Relaxed surfaces of FeC (F-43m)

Miller indices refer to the conventional cell with roughly a = 4.2 Å. A slab's termination, or an adsorbate's site, needn't be the most stable one. Unless it was free, the lattice is the bulk crystal's, which may come from another functional.

A (111) slab (6 C and 6 Fe atoms), relaxed in r2SCAN+rVV10 with the first 4 atoms held:
12
Lattice="2.9761 0 0 -1.4881 2.5774 0 0 0 26.8974" pbc="T T F"
C 0 1.718 11.93
Fe 1.488 0.859 12.537
C 1.488 0.859 14.36
Fe 0 0 14.967
C 1.488 0.859 7.124
Fe 0 0 7.657
C 0 0 9.487
Fe 0 1.718 10.105
C 0 0 16.798
Fe 0 1.718 17.325
C 0 1.718 19.295
Fe 1.488 0.859 19.366

A (110) slab (20 C and 20 Fe atoms), relaxed in r2SCAN+rVV10:
40
Lattice="2.9761 0 0 0 8.4177 0 0 0 29.0205" pbc="T T F"
C 1.488 1.161 7.016
Fe 0 0.414 7.56
C 0 7.3 8.517
Fe 1.488 2.187 8.579
C 0 3.15 8.59
Fe 1.488 6.351 8.669
C 1.488 1.032 10.045
Fe 0 4.176 10.037
C 1.488 5.233 10.042
Fe 0 8.415 10.067
Fe 1.488 2.07 11.529
C 0 3.113 11.541
C 0 7.306 11.527
Fe 1.488 6.264 11.551
C 1.488 1.002 13.017
Fe 0 4.158 13.027
C 1.488 5.205 13.032
Fe 0 8.371 13.014
Fe 1.488 2.045 14.51
C 0 3.095 14.51
Fe 1.488 6.266 14.51
C 0 7.319 14.51
C 1.488 1.002 16.004
Fe 0 4.158 15.994
C 1.488 5.205 15.988
Fe 0 8.371 16.007
Fe 1.488 2.07 17.492
C 0 3.113 17.479
Fe 1.488 6.264 17.469
C 0 7.306 17.494
C 1.488 1.032 18.975
Fe 0 4.176 18.983
C 1.488 5.233 18.978
Fe 0 8.415 18.954
Fe 1.488 2.187 20.441
C 0 3.15 20.43
Fe 1.488 6.351 20.351
C 0 7.3 20.503
Fe 0 0.414 21.461
C 1.488 1.161 22.004

A (210) slab (30 C and 30 Fe atoms), relaxed in r2SCAN+rVV10 with the first 26 atoms held:
60
Lattice="5.1548 0 0 -1.7183 7.6843 0 0 0 28.2569" pbc="T T F"
Fe 0.859 1.921 11.305
Fe 2.577 5.763 11.305
C 0 3.458 11.776
C 1.718 7.3 11.776
Fe 3.437 3.074 12.246
Fe 0 6.916 12.246
C 0.859 0.768 12.717
C 2.577 4.611 12.717
Fe 4.296 0.384 13.187
Fe 0.859 4.226 13.187
C 3.437 1.921 13.658
C 0 5.763 13.658
Fe 1.718 1.537 14.128
Fe 3.437 5.379 14.128
C 0.859 3.074 14.599
C 2.577 6.916 14.599
Fe 4.296 2.689 15.07
Fe 0.859 6.532 15.07
C 1.718 0.384 15.54
C 3.437 4.226 15.54
Fe 0 0 16.011
Fe 1.718 3.842 16.011
C 4.296 1.537 16.481
C 0.859 5.379 16.481
Fe 2.577 1.153 16.952
Fe -0.859 4.995 16.952
C 3.578 1.358 8.161
C 1.294 3.138 8.166
Fe 0.627 4.787 8.168
C -1.094 5.788 8.183
C 3.002 0.172 8.527
C 4.065 4.398 8.716
Fe -0.451 2.583 8.752
Fe 2.443 6.433 8.838
Fe 1.817 1.686 9.032
Fe -0.319 7.02 9.292
Fe 2.523 3.858 9.488
C 0.268 0.943 9.756
C 1.484 5.333 9.848
Fe 3.65 0.807 10.351
Fe -0.081 4.681 10.448
C 2.612 2.381 10.689
C -0.923 6.236 10.862
C 1.786 2.74 17.463
C 3.497 6.563 17.467
Fe 0.038 2.315 17.802
Fe 1.756 6.162 17.902
C 0.815 7.657 18.341
C -0.657 3.88 18.445
Fe -0.939 7.584 18.849
Fe 2.745 3.506 18.855
C 1.646 4.884 19.333
C -0.03 1.458 19.441
Fe -0.108 5.303 19.393
Fe 3.334 0.957 19.711
Fe 0.629 3.067 20.028
C 2.212 2.305 20.117
C -1.134 6.487 20.246
Fe 2.449 5.854 20.673
C 1.722 7.363 20.841

A (331) slab (15 C and 15 Fe atoms), relaxed in r2SCAN+rVV10 with the first 10 atoms held:
30
Lattice="2.9761 0 0 1.4881 6.4863 0 0 0 27.8995" pbc="T T F"
C 0 0 11.898
Fe 2.976 5.462 12.139
C 1.488 2.39 12.863
Fe 2.976 1.366 13.105
C 2.976 4.779 13.829
Fe 1.488 3.755 14.07
C 2.976 0.683 14.795
Fe 2.976 6.145 15.036
C 1.488 3.072 15.76
Fe 2.976 2.048 16.002
C 1.489 1.18 7.003
Fe 2.977 0.531 7.655
C 2.977 3.452 8.085
Fe 1.489 2.526 8.273
C 1.488 5.836 8.998
Fe 2.976 4.816 9.221
C 1.488 1.751 9.964
Fe 2.976 0.742 10.225
C 2.976 4.108 10.924
Fe 1.488 3.098 11.176
C 2.976 5.505 16.741
Fe 1.488 4.483 16.908
C 2.975 1.462 17.738
Fe 1.487 0.454 17.874
C 1.488 3.814 18.64
Fe 2.976 2.883 18.892
Fe 1.487 5.437 19.332
C 2.975 6.28 19.727
Fe 1.489 1.42 20.437
C 2.977 2.305 20.64

A (110) slab (28 C and 28 Fe atoms), relaxed in r2SCAN+rVV10 with the first 20 atoms held:
56
Lattice="2.9761 0 0 0 8.4177 0 0 0 34.9728" pbc="T T F"
Fe 1.488 2.104 14.51
C 0 3.157 14.51
Fe 1.488 6.313 14.51
C 0 7.365 14.51
Fe 0 0 15.998
C 1.488 1.052 15.998
Fe 0 4.209 15.998
C 1.488 5.261 15.998
Fe 1.488 2.104 17.486
C 0 3.157 17.486
Fe 1.488 6.313 17.486
C 0 7.365 17.486
Fe 0 0 18.974
C 1.488 1.052 18.974
Fe 0 4.209 18.974
C 1.488 5.261 18.974
Fe 1.488 2.104 20.462
C 0 3.157 20.462
Fe 1.488 6.313 20.462
C 0 7.365 20.462
C 1.488 1.212 7.014
Fe 0 0.465 7.557
C 0 7.35 8.512
Fe 1.488 2.238 8.577
C 0 3.201 8.589
Fe 1.488 6.4 8.663
C 1.488 1.083 10.043
Fe 0 4.227 10.036
C 1.488 5.285 10.039
Fe 0 0.048 10.063
Fe 1.488 2.12 11.529
C 0 3.163 11.539
Fe 1.488 6.317 11.548
C 0 7.359 11.524
Fe 0 0.004 13.014
C 1.488 1.054 13.019
Fe 0 4.211 13.024
C 1.488 5.257 13.028
Fe 0 4.211 21.949
C 1.488 5.257 21.944
Fe 0 0.004 21.958
C 1.488 1.054 21.954
Fe 1.488 2.12 23.444
C 0 3.163 23.434
Fe 1.488 6.317 23.424
C 0 7.359 23.449
Fe 0 0.048 24.91
C 1.488 1.083 24.929
Fe 0 4.227 24.937
C 1.488 5.285 24.933
Fe 1.488 6.4 26.31
Fe 1.488 2.238 26.396
C 0 3.201 26.384
C 0 7.35 26.461
Fe 0 0.465 27.416
C 1.488 1.212 27.959
